Computed properties of Ti2WCo6Ni3 (R3m)

Ti2WCo6Ni3 was modelled from Ti2MoCo6Ni3 (R3m; itself a constructed crystal) by replacing Mo by W.

Method
The geometry is from r2SCAN (our DFT code, 500 eV cutoff) under symmetry constraints. Values from the hybrid HSE06 (our DFT code) and PBEsol (our DFT code) follow a separate relaxation.

Computing times, on virtual CPUs of a shared AMD EPYC server
Method | k-points | One run
r2SCAN (our DFT code) | 7×7×7 | 2.7 min on 1 CPU
PBEsol (our DFT code) | 7×7×7 | 58 s on 2 CPUs
SCAN (VASP) | 7×7×7 | not given
HSE06 (our DFT code) | 7×7×7 | 3 min on 16 CPUs
One run is the wall time to compute the 12-atom cell from scratch, at fixed geometry with those k-points, plus any analysis of its bands, orbitals and charges, which differs between methods.

The properties listed below are for a state with no moment on Co or Ni. HSE06 tends to make a metal's bands too wide and its moments too large, so a GGA is often nearer to measurement. The density of states is a broadened average over interpolated bands, and can be 20% or more from the value at the Fermi level itself.

Structure
The crystal is trigonal (R3m). Its primitive cell in POSCAR format:
Ti2WCo6Ni3
1.0
5.0464 0 0
-2.5232 -4.3703 0
0 2.9135 -6.1196
Ti Co Ni W
2 6 3 1
Direct
0.0008 0.0015 0.0023
0.2165 0.433 0.6495
0.4563 0.388 0.3197
0.9317 0.388 0.3197
0.9317 0.8634 0.3197
0.979 0.4805 0.982
0.5015 0.4805 0.982
0.5015 0.003 0.982
0.2176 0.9337 0.6497
0.7161 0.9337 0.6497
0.7161 0.4321 0.6497
0.4325 0.8649 0.2974

Stability
At 0 K, PBEsol finds no imaginary vibration at the zone centre.

Properties
Property | Method and value
Formation energy (eV/atom) | r2SCAN gives −0.141, HSE06 gives 0.136, PBEsol gives −0.304
Volume per atom (Å³) | r2SCAN gives 11.25, HSE06 gives 11.11, PBEsol gives 11.14
Bulk modulus (GPa) | r2SCAN gives 251, PBEsol gives 253
Density of states within 0.4 eV of E_F (states/eV per atom) | r2SCAN gives 0.84, HSE06 gives 0.46, PBEsol gives 0.98

It has no band gap in r2SCAN, and the states at the Fermi level are mainly Co d and Ni d. It has none in HSE06 either. The force field EAM disagrees on the bulk modulus, giving 158 GPa.